Relaxed surfaces of Nd2Pd4Rh2B (P4/mmm)

Miller indices refer to the conventional cell with roughly a = 4.2 Å, c = 8.6 Å. A slab's termination, or an adsorbate's site, needn't be the most stable one. Unless it was free, the lattice is the bulk crystal's, which may come from another functional.

A (001) slab (2 B, 4 Nd, 8 Pd and 4 Rh atoms), relaxed in r2SCAN with the first 9 atoms held:
18
Lattice="4.2415 0 0 0 4.2415 0 0 0 30.0798" pbc="T T F"
Rh 2.121 0 11.896
Rh 0 2.121 11.896
B 2.121 2.121 11.896
Nd 0 0 13.969
Pd 2.121 2.121 14.047
Pd 2.121 0 16.033
Pd 0 2.121 16.033
Pd 2.121 2.121 18.018
Nd 0 0 18.096
Pd 2.121 0 7.827
Pd 0 2.121 7.827
Nd 0 0 9.767
Pd 2.121 2.121 9.757
B 2.121 2.121 20.065
Rh 2.121 0 20.3
Rh 0 2.121 20.3
Pd 2.121 2.121 22.213
Nd 0 0 22.332

A (112) slab (10 B, 20 Nd, 40 Pd and 20 Rh atoms), relaxed in r2SCAN:
90
Lattice="10.2184 0 0 0 11.9967 0 0 0 27.6603" pbc="T T F"
B 8.739 11.994 8.565
Nd 4.933 0.001 8.83
Nd 4.978 5.997 8.844
Rh 7.429 1.464 8.942
Nd 10.029 3.041 8.922
Nd 10.03 8.957 8.916
Rh 7.429 10.528 8.942
Pd 2.482 1.676 9.042
Pd 4.952 3.028 9.023
Rh 7.513 4.547 9.045
Rh 7.51 7.451 9.049
Pd 4.956 8.969 9.018
Pd 2.482 10.325 9.032
Pd 2.358 4.567 9.12
Pd 10.073 5.994 9.108
Pd 2.361 7.424 9.108
Pd 0.374 0.006 9.195
B 6.787 3.07 10.175
B 6.785 8.927 10.188
Pd 3.152 0.001 11.28
Rh 5.805 1.478 11.335
Rh 5.8 10.528 11.328
Nd 8.365 0.001 11.375
Pd 0.675 1.572 11.444
Nd 3.253 3.015 11.44
Pd 0.678 4.483 11.433
Rh 5.764 4.537 11.368
Pd 3.215 5.995 11.393
Nd 8.349 5.996 11.411
Rh 5.76 7.449 11.363
Pd 0.681 7.498 11.412
Nd 3.253 8.978 11.421
Pd 0.677 10.436 11.424
Pd 8.461 2.987 11.476
Pd 8.473 9.009 11.468
B 4.894 0.011 12.536
B 4.978 5.987 12.661
Nd 1.518 0.004 13.845
Pd 6.66 0.002 13.82
Rh 4.057 1.5 13.83
Pd 9.166 1.5 13.83
Pd 1.453 2.997 13.841
Nd 6.595 2.995 13.815
Pd 9.173 4.481 13.838
Rh 4.057 7.498 13.83
Pd 9.166 7.498 13.83
Pd 1.401 8.995 13.763
Nd 6.603 9.004 13.795
Rh 4.065 10.509 13.806
Pd 9.158 10.515 13.822
Rh 4.048 4.487 13.854
Nd 1.51 5.992 13.865
Pd 6.712 6.001 13.898
B 3.135 9.009 14.999
B 3.219 2.989 15.125
Pd 9.871 0.012 16.184
Pd 7.438 1.428 16.216
Pd 7.436 4.559 16.237
Nd 4.86 6.018 16.239
Pd 9.858 5.987 16.192
Pd 7.432 7.498 16.249
Nd 9.982 9 16.25
Pd 7.435 10.513 16.227
Nd 4.86 11.98 16.221
Rh 2.308 1.522 16.325
Nd 9.966 2.998 16.285
Rh 2.313 4.468 16.332
Rh 2.353 7.546 16.298
Pd 4.898 9.001 16.267
Rh 2.349 10.459 16.292
Pd 4.961 2.999 16.38
B 1.328 6.069 17.472
B 1.326 11.926 17.485
Pd 7.739 2.994 18.465
Pd 5.755 10.429 18.541
Pd 5.631 1.323 18.619
Pd 5.631 4.671 18.628
Pd 3.157 6.027 18.643
Rh 0.603 7.545 18.612
Pd 5.752 7.572 18.553
Pd 8.258 9.002 18.552
Rh 0.6 10.449 18.615
Pd 3.161 11.968 18.637
Rh 0.684 1.535 18.718
Rh 0.684 4.468 18.718
Nd 8.301 6.039 18.744
Nd 8.302 11.954 18.738
Nd 3.18 2.999 18.83
Nd 3.135 8.999 18.816
B 9.592 3.002 19.096

A (113) slab (6 B, 12 Nd, 24 Pd and 12 Rh atoms), relaxed in r2SCAN with the first 23 atoms held:
54
Lattice="5.9983 0 0 2.9992 12.2226 0 0 0 27.253" pbc="T T F"
Nd 5.998 7.002 11.316
Pd 2.999 7.055 11.373
B 5.998 3.391 11.82
Pd 4.499 9.503 11.82
Pd 7.498 9.503 11.82
Nd 2.999 12.003 12.324
Pd 5.998 11.95 12.266
Rh 1.5 2.287 12.835
Rh 4.499 2.287 12.835
Nd 2.999 4.794 13.346
Pd 5.998 4.847 13.403
B 2.999 1.184 13.85
Pd 4.499 7.295 13.85
Pd 7.498 7.295 13.85
Pd 2.999 9.743 14.296
Nd 5.998 9.796 14.354
Rh 1.5 0.08 14.865
Rh 4.499 0.08 14.865
Pd 2.999 2.639 15.433
Nd 5.998 2.586 15.376
Pd 1.5 5.087 15.88
Pd 4.499 5.087 15.88
B 2.999 11.198 15.88
Pd 1.457 1.651 7.943
Pd 4.541 1.651 7.943
Nd 5.998 4.127 8.099
Pd 2.999 4.093 8.323
B 5.998 7.868 8.549
Rh 4.497 6.564 8.727
Rh 7.5 6.564 8.727
Nd 2.999 9.162 9.198
Pd 5.998 9.556 9.528
Pd 4.406 11.717 9.763
Pd 7.59 11.717 9.763
B 2.999 5.615 9.865
Pd 5.998 1.95 10.257
Nd 2.999 1.961 10.329
Rh 1.451 4.483 10.76
Rh 4.547 4.483 10.76
Pd 5.998 7.436 16.223
Nd 2.999 7.62 16.37
Rh 4.495 10.194 16.956
Rh 7.502 10.194 16.956
Nd 2.999 0.459 17.497
Pd 5.998 0.468 17.467
Pd 1.514 2.997 17.823
Pd 4.484 2.997 17.823
B 5.998 8.762 17.82
Pd 2.999 5.431 18.268
Nd 5.998 5.445 18.494
Rh 4.426 7.929 18.813
Rh 7.571 7.929 18.813
Pd 5.998 10.237 19.345
Nd 2.999 10.342 19.397

A (103) slab (10 B, 20 Nd, 40 Pd and 20 Rh atoms), relaxed in r2SCAN:
90
Lattice="8.4829 0 0 0 15.1772 0 0 0 27.0795" pbc="T T F"
Rh 2.107 7.925 7.929
Pd 0.04 0.549 8.039
Nd 0.01 3.433 8.352
Nd 4.253 3.381 8.376
Pd 2.087 11 8.588
Pd 6.346 11.252 8.726
B 2.117 6.258 8.903
B 6.361 6.344 9.003
Pd 6.508 13.953 9.034
Rh 4.308 6.239 9.067
Rh 8.41 6.265 9.083
Pd 1.998 13.802 9.063
Nd 4.256 9.197 9.355
Nd 8.437 9.196 9.353
Pd 2.082 1.637 9.504
Pd 6.426 1.627 9.483
Rh 2.141 4.471 9.95
Rh 6.356 4.466 9.979
Pd 0.041 12.079 10.123
Pd 4.144 12.097 10.062
Nd 4.234 14.972 10.471
Pd 2.118 7.456 10.707
Pd 6.352 7.477 10.754
Nd 0.015 15.012 10.805
Rh 4.251 2.675 11.092
Rh 0.01 2.795 11.218
Pd 2.106 10.261 11.196
Pd 6.36 10.258 11.217
B 2.147 2.81 11.349
B 6.361 2.804 11.319
Pd 6.326 13.125 11.692
Nd 4.238 5.598 11.829
Nd 8.48 5.632 11.844
Pd 2.141 13.191 11.793
Pd 4.229 8.521 12.307
Pd 8.48 8.538 12.317
Rh 2.168 0.98 12.425
Rh 6.321 0.989 12.418
Nd 0.002 11.438 12.944
Nd 4.231 11.421 12.916
Pd 2.106 3.946 13.121
Pd 6.367 3.934 13.113
Rh 4.271 14.343 13.395
Pd 2.117 6.776 13.512
B 6.405 14.318 13.467
Pd 6.359 6.752 13.568
B 2.163 14.386 13.612
Rh 0.029 14.362 13.684
Pd 2.125 9.593 13.966
Pd 6.348 9.581 13.958
Nd 4.243 2.09 14.136
Nd 8.473 2.107 14.164
Rh 2.08 12.538 14.661
Rh 6.409 12.548 14.654
Pd 4.239 4.989 14.763
Pd 8.471 5.006 14.773
Nd 4.239 7.895 15.236
Pd 6.382 0.337 15.286
Nd 8.479 7.93 15.25
Pd 2.084 0.402 15.388
B 6.389 10.717 15.731
B 2.119 10.723 15.761
Pd 2.118 3.269 15.862
Pd 6.347 3.267 15.884
Rh 4.251 10.732 15.862
Rh 0.009 10.853 15.988
Pd 2.11 6.05 16.325
Nd 4.257 13.693 16.275
Pd 6.359 6.071 16.372
Nd 8.475 13.732 16.609
Pd 4.283 1.449 16.956
Pd 8.385 1.431 17.017
Rh 2.115 9.061 17.1
Rh 6.383 9.056 17.13
Pd 2.184 11.901 17.597
Pd 6.324 11.89 17.576
Nd 0.014 4.331 17.725
Nd 4.196 4.332 17.727
Rh 0.067 7.288 18.012
Rh 4.169 7.263 17.996
Pd 2.267 14.752 18.046
Pd 6.239 14.902 18.017
B 2.119 7.183 18.076
B 6.358 7.27 18.176
Pd 2.105 2.276 18.353
Pd 6.328 2.527 18.492
Nd 0.012 10.147 18.703
Nd 4.251 10.094 18.727
Pd 4.282 12.978 19.041
Rh 6.349 5.603 19.15

A (102) slab (8 B, 16 Nd, 32 Pd and 16 Rh atoms), relaxed in r2SCAN:
72
Lattice="8.4829 0 0 0 11.8489 0 0 0 27.4836" pbc="T T F"
Pd 2.121 2.865 7.974
Rh 2.121 5.698 8.079
Pd 2.121 8.731 8.121
Pd 2.121 11.504 8.099
Nd 4.27 1.236 9.206
Nd 8.455 1.236 9.206
Rh 4.347 4.214 9.316
Rh 8.377 4.214 9.316
Nd 0.004 7.182 9.265
Nd 4.237 7.182 9.265
Pd 0.003 10.125 9.426
Pd 4.238 10.125 9.426
B 2.121 4.374 9.53
B 6.362 4.364 9.492
Rh 2.121 2.622 10.682
Rh 6.362 2.631 10.665
Pd 6.362 8.664 10.711
Pd 6.362 11.55 10.696
Pd 2.121 8.648 10.836
Pd 2.121 11.611 10.794
Pd 6.362 5.861 10.907
Pd 2.121 5.871 10.956
Rh 4.259 1.188 12.158
Rh 8.465 1.188 12.158
Nd 4.246 4.148 12.216
Nd 8.478 4.148 12.216
B 6.362 1.221 12.271
B 2.121 1.32 12.344
Pd 4.249 7.142 12.264
Pd 8.475 7.142 12.264
Nd 4.261 10.097 12.293
Nd 8.463 10.097 12.293
Pd 6.362 8.464 13.644
Pd 2.121 5.638 13.738
Pd 6.362 5.616 13.746
Pd 2.121 8.52 13.688
Rh 2.121 11.542 13.704
Pd 6.362 2.734 13.795
Pd 2.121 2.79 13.839
Rh 6.362 11.561 13.779
B 6.362 9.934 15.14
Nd 0.02 1.157 15.191
Nd 4.222 1.157 15.191
Pd 0.008 4.112 15.219
Pd 4.234 4.112 15.219
B 2.121 10.033 15.213
Nd 0.005 7.106 15.267
Nd 4.236 7.106 15.267
Rh 0.018 10.066 15.325
Rh 4.224 10.066 15.325
Pd 6.362 5.383 16.527
Pd 6.362 2.606 16.647
Pd 2.121 5.393 16.577
Pd 6.362 11.492 16.69
Pd 2.121 2.59 16.772
Rh 2.121 8.623 16.819
Rh 6.362 8.632 16.801
Pd 2.121 11.552 16.788
B 2.121 6.89 17.991
B 6.362 6.88 17.954
Pd 4.245 1.129 18.058
Pd 8.48 1.129 18.058
Nd 4.246 4.072 18.218
Nd 8.478 4.072 18.218
Rh 0.106 7.04 18.167
Rh 4.136 7.04 18.167
Nd 0.028 10.018 18.278
Nd 4.213 10.018 18.278
Pd 6.362 2.523 19.363
Rh 6.362 5.556 19.404
Pd 6.362 11.599 19.385
Pd 6.362 8.389 19.509
